Relaxed crystal structures

Cu2RhTiO6 (R-3m), relaxed in r2SCAN:
{"group": "R-3m", "cell": {"a": 3.248, "c": 33.409}, "sites": [["Cu", "6c", 0, 0, 0.2488], ["Rh", "3a", 0, 0, 0], ["Ti", "3b", 0, 0, 0.5], ["O", "6c", 0, 0, 0.1894], ["O", "6c", 0, 0, 0.3067], ["O", "6c", 0, 0, 0.4272]]}

Cu2RhTiO6 (Ibca), relaxed in r2SCAN:
{"group": "Ibca", "cell": {"a": 9.511, "b": 9.266, "c": 9.435}, "sites": [["Rh", "8a", 0, 0, 0], ["Ti", "8c", 0.2947, 0, 0.25], ["Cu", "8d", 0.25, 0.2787, 0], ["Cu", "8e", 0, 0.25, 0.2738], ["O", "16f", 0.1258, 0.1412, -0.1035], ["O", "16f", -0.0866, 0.1389, 0.1391], ["O", "16f", 0.1565, -0.0667, 0.1236]]}

Cu2RhTiO6 (Cccm), relaxed in r2SCAN:
{"group": "Cccm", "cell": {"a": 7.228, "b": 9.736, "c": 5.912}, "sites": [["Rh", "4e", 0.25, 0.25, 0], ["Ti", "4f", 0.25, 0.75, 0], ["Cu", "4a", 0, 0, 0.25], ["Cu", "4b", 0, 0.5, 0.25], ["O", "16m", 0.1786, 0.1311, 0.2597], ["O", "8l", 0.0042, 0.3581, 0]]}

Cu2RhTiO6 (P1), relaxed in r2SCAN:
{"group": "P1", "cell": {"a": 5.295, "b": 5.771, "c": 5.604, "alpha": 50.89, "beta": 55.4, "gamma": 55.75}, "sites": [["Cu", "1a", 0.345, 0.345, 0.345], ["Cu", "1a", 0.6726, 0.6199, 0.6268], ["Ti", "1a", 0.1653, 0.1383, 0.1341], ["Rh", "1a", 0.845, 0.8321, 0.8376], ["O", "1a", 0.5823, 0.8868, 0.229], ["O", "1a", 0.2654, 0.5354, 0.9388], ["O", "1a", 0.976, 0.212, 0.5313], ["O", "1a", 0.4141, 0.101, 0.7523], ["O", "1a", 0.7536, 0.4347, 0.0415], ["O", "1a", 0.0281, 0.7824, 0.4329]]}

Cu2RhTiO6 (Pnn2), relaxed in r2SCAN:
{"group": "Pnn2", "cell": {"a": 7.349, "b": 7.339, "c": 7.342}, "sites": [["Cu", "2a", 0, 0, 0.09], ["Cu", "2a", 0, 0, 0.5236], ["Cu", "2b", 0, 0.5, 0.0246], ["Cu", "2b", 0, 0.5, 0.5252], ["Rh", "4c", 0.2529, 0.2527, 0.2758], ["Ti", "4c", 0.2448, 0.2456, 0.7767], ["O", "4c", 0.0003, 0.1705, 0.332], ["O", "4c", 0.0046, 0.1756, 0.7074], ["O", "4c", 0.3122, -0.001, 0.1977], ["O", "4c", 0.3143, 0.0045, 0.8505], ["O", "4c", 0.1775, 0.3173, 0.0217], ["O", "4c", 0.17, 0.6906, 0.0273]]}

Cu2RhTiO6 (P21), relaxed in r2SCAN:
{"group": "P2_1", "cell": {"a": 3.091, "b": 4.707, "c": 56.297, "beta": 90.71}, "sites": [["Rh", "2a", 0.2543, -0.003, 0.0191], ["Rh", "2a", 0.7628, 0.4975, 0.0573], ["Rh", "2a", 0.2714, -0.0017, 0.0956], ["Rh", "2a", 0.7797, 0.5, 0.1335], ["Ti", "2a", 0.3287, -0.0057, 0.1725], ["Ti", "2a", 0.8489, 0.4972, 0.2118], ["Ti", "2a", 0.3568, -0.0044, 0.2513], ["Ti", "2a", 0.8614, 0.4884, 0.2902], ["Cu", "2a", 0.994, 0.93, 0.3343], ["Cu", "2a", 0.4638, 0.4248, 0.3362], ["Cu", "2a", 0.9685, 0.3977, 0.3824], ["Cu", "2a", 0.472, 0.8963, 0.3822], ["Cu", "2a", 0.9875, 0.8794, 0.4294], ["Cu", "2a", 0.4874, 0.3795, 0.4294], ["Cu", "2a", 0.9919, 0.3712, 0.4765], ["Cu", "2a", 0.4919, 0.8712, 0.4765], ["O", "2a", 0.7506, 0.1755, 0.0029], ["O", "2a", 0.2592, 0.3183, 0.0412], ["O", "2a", 0.7579, 0.8177, 0.0352], ["O", "2a", 0.7678, 0.1774, 0.0794], ["O", "2a", 0.2664, 0.6755, 0.0735], ["O", "2a", 0.2765, 0.3192, 0.1177], ["O", "2a", 0.7749, 0.8185, 0.1115], ["O", "2a", 0.7855, 0.179, 0.1568], ["O", "2a", 0.2831, 0.6849, 0.15], ["O", "2a", 0.2954, 0.3157, 0.1963], ["O", "2a", 0.7906, 0.8113, 0.189], ["O", "2a", 0.7956, 0.1914, 0.2355], ["O", "2a", 0.293, 0.6926, 0.2288], ["O", "2a", 0.3096, 0.3291, 0.2745], ["O", "2a", 0.8015, 0.8266, 0.2688], ["O", "2a", 0.7807, 0.2163, 0.314], ["O", "2a", 0.2685, 0.6826, 0.3109], ["O", "2a", 0.1815, 0.662, 0.3588], ["O", "2a", 0.7008, 0.1557, 0.3591], ["O", "2a", 0.7466, 1.1362, 0.4059], ["O", "2a", 0.2462, 0.6362, 0.4058], ["O", "2a", 0.2314, 0.6236, 0.4529], ["O", "2a", 0.7315, 1.1235, 0.4529], ["O", "2a", 0.7501, 1.1196, 0.5]]}

Cu2RhTiO6 (P-1), relaxed in r2SCAN:
{"group": "P-1", "cell": {"a": 5.308, "b": 4.612, "c": 34.294, "alpha": 90.07, "beta": 95.8, "gamma": 90.31}, "sites": [["Rh", "1a", 0, 0, 0], ["Rh", "1e", 0.5, 0.5, 0], ["Rh", "2i", 0.7177, 0.0015, 0.0738], ["Rh", "2i", 0.2165, 0.5018, 0.0747], ["Rh", "2i", 0.4436, -0.0002, 0.1472], ["Ti", "2i", 0.9425, 0.4968, 0.1502], ["Ti", "2i", 0.2089, -0.0058, 0.2217], ["Ti", "2i", 0.6805, 0.5079, 0.2227], ["Ti", "2i", 0.9265, 0.0178, 0.2894], ["Cu", "2i", 0.4284, 0.4979, 0.2969], ["Cu", "2i", 0.4347, -0.0061, 0.3478], ["Cu", "2i", 0.9338, 0.4932, 0.349], ["Cu", "2i", 0.9488, -0.0019, 0.3989], ["Cu", "2i", 0.4483, 0.498, 0.3987], ["Cu", "2i", 0.4728, -0.0008, 0.4494], ["Cu", "2i", 0.9727, 0.4993, 0.4494], ["Cu", "1b", 0, 0, 0.5], ["Cu", "1h", 0.5, 0.5, 0.5], ["O", "2i", 0.21, 0.3177, 0.0221], ["O", "2i", 0.7105, 0.1838, 0.0216], ["O", "2i", 0.506, 0.6841, 0.052], ["O", "2i", 0.0059, 0.8174, 0.0524], ["O", "2i", 0.9263, 0.3182, 0.0972], ["O", "2i", 0.4295, 0.1853, 0.0958], ["O", "2i", 0.2287, 0.6859, 0.1271], ["O", "2i", 0.7303, 0.8156, 0.1256], ["O", "2i", 0.6609, 0.3163, 0.1708], ["O", "2i", 0.1543, 0.1838, 0.1709], ["O", "2i", 0.9709, 0.6863, 0.2], ["O", "2i", 0.4738, 0.8025, 0.1999], ["O", "2i", 0.4259, 0.2892, 0.2409], ["O", "2i", 0.9239, 0.2024, 0.2439], ["O", "2i", 0.7134, 0.7019, 0.2762], ["O", "2i", 0.2075, 0.8131, 0.2758], ["O", "2i", 0.1808, 0.2689, 0.3242], ["O", "2i", 0.687, 0.219, 0.3236], ["O", "2i", 0.1883, 0.7612, 0.3733], ["O", "2i", 0.69, 0.7346, 0.3736], ["O", "2i", 0.2103, 0.2556, 0.4244], ["O", "2i", 0.71, 0.2423, 0.424], ["O", "2i", 0.2364, 0.7539, 0.4749], ["O", "2i", 0.7361, 0.7454, 0.4745]]}

Cu2RhTiO6 (P-1), relaxed in r2SCAN:
{"group": "P-1", "cell": {"a": 8.175, "b": 8.057, "c": 8.035, "alpha": 108.53, "beta": 108.5, "gamma": 109.47}, "sites": [["Rh", "1a", 0, 0, 0], ["Rh", "1e", 0.5, 0.5, 0], ["Rh", "1f", 0.5, 0, 0.5], ["Rh", "1g", 0, 0.5, 0.5], ["Ti", "2i", 0.2376, 0.5336, 0.2907], ["Ti", "2i", 0.2985, 0.2498, 0.5384], ["Cu", "2i", 0.5226, 0.2318, 0.2147], ["Cu", "2i", 0.7403, 0.9764, 0.2193], ["Cu", "2i", 0.2161, 0.7345, 0.9735], ["Cu", "2i", 0.9716, 0.2071, 0.732], ["O", "2i", 0.0866, 0.0483, 0.2815], ["O", "2i", 0.2563, 0.0523, 0.0192], ["O", "2i", 0.045, 0.281, 0.0712], ["O", "2i", 0.2705, 0.7689, 0.2375], ["O", "2i", 0.2388, 0.2656, 0.7661], ["O", "2i", 0.782, 0.2399, 0.2728], ["O", "2i", 0.2206, 0.4369, 0.4872], ["O", "2i", 0.4988, 0.2316, 0.4455], ["O", "2i", 0.4407, 0.5219, 0.229], ["O", "2i", 0.4447, 0.7191, 0.9919], ["O", "2i", 0.993, 0.4367, 0.7172], ["O", "2i", 0.7163, 0.9946, 0.4419]]}

Cu2RhTiO6 (P-1), relaxed in r2SCAN:
{"group": "P-1", "cell": {"a": 5.303, "b": 4.652, "c": 17.106, "alpha": 90.29, "beta": 96.72, "gamma": 90.32}, "sites": [["Rh", "1a", 0, 0, 0], ["Rh", "1e", 0.5, 0.5, 0], ["Rh", "2i", 0.732, -0.0073, 0.1465], ["Ti", "2i", 0.2102, 0.5065, 0.1498], ["Ti", "2i", 0.4793, 0.0137, 0.2825], ["Cu", "2i", 0.9827, 0.4935, 0.2975], ["Cu", "2i", 0.9885, -0.0054, 0.3981], ["Cu", "2i", 0.4879, 0.4926, 0.4009], ["Cu", "1f", 0.5, 0, 0.5], ["Cu", "1g", 0, 0.5, 0.5], ["O", "2i", 0.2083, 0.3216, 0.0459], ["O", "2i", 0.7074, 0.1741, 0.0418], ["O", "2i", 0.5141, 0.6825, 0.1064], ["O", "2i", 0.0148, 0.812, 0.1032], ["O", "2i", 0.9537, 0.3038, 0.1848], ["O", "2i", 0.4507, 0.201, 0.1915], ["O", "2i", 0.2682, 0.6971, 0.2571], ["O", "2i", 0.767, 0.8149, 0.2588], ["O", "2i", 0.7352, 0.2735, 0.352], ["O", "2i", 0.2441, 0.2132, 0.3509], ["O", "2i", 0.7406, 0.7668, 0.4486], ["O", "2i", 0.2427, 0.7288, 0.4498]]}

Cu2RhTiO6 (Pnnm), relaxed in r2SCAN:
{"group": "Pnnm", "cell": {"a": 11.768, "b": 12.014, "c": 2.981}, "sites": [["Cu", "4g", 0.0822, 0.0853, 0], ["Cu", "4g", 0.3478, 0.3509, 0], ["Rh", "4g", 0.3895, 0.8295, 0], ["Ti", "4g", 0.1593, 0.5947, 0], ["O", "4g", 0.0636, 0.2351, 0], ["O", "4g", 0.0758, 0.9284, 0], ["O", "4g", 0.1424, 0.4389, 0], ["O", "4g", 0.2254, 0.7775, 0], ["O", "4g", 0.2356, 0.0858, 0], ["O", "4g", 0.4415, 0.1259, 0]]}
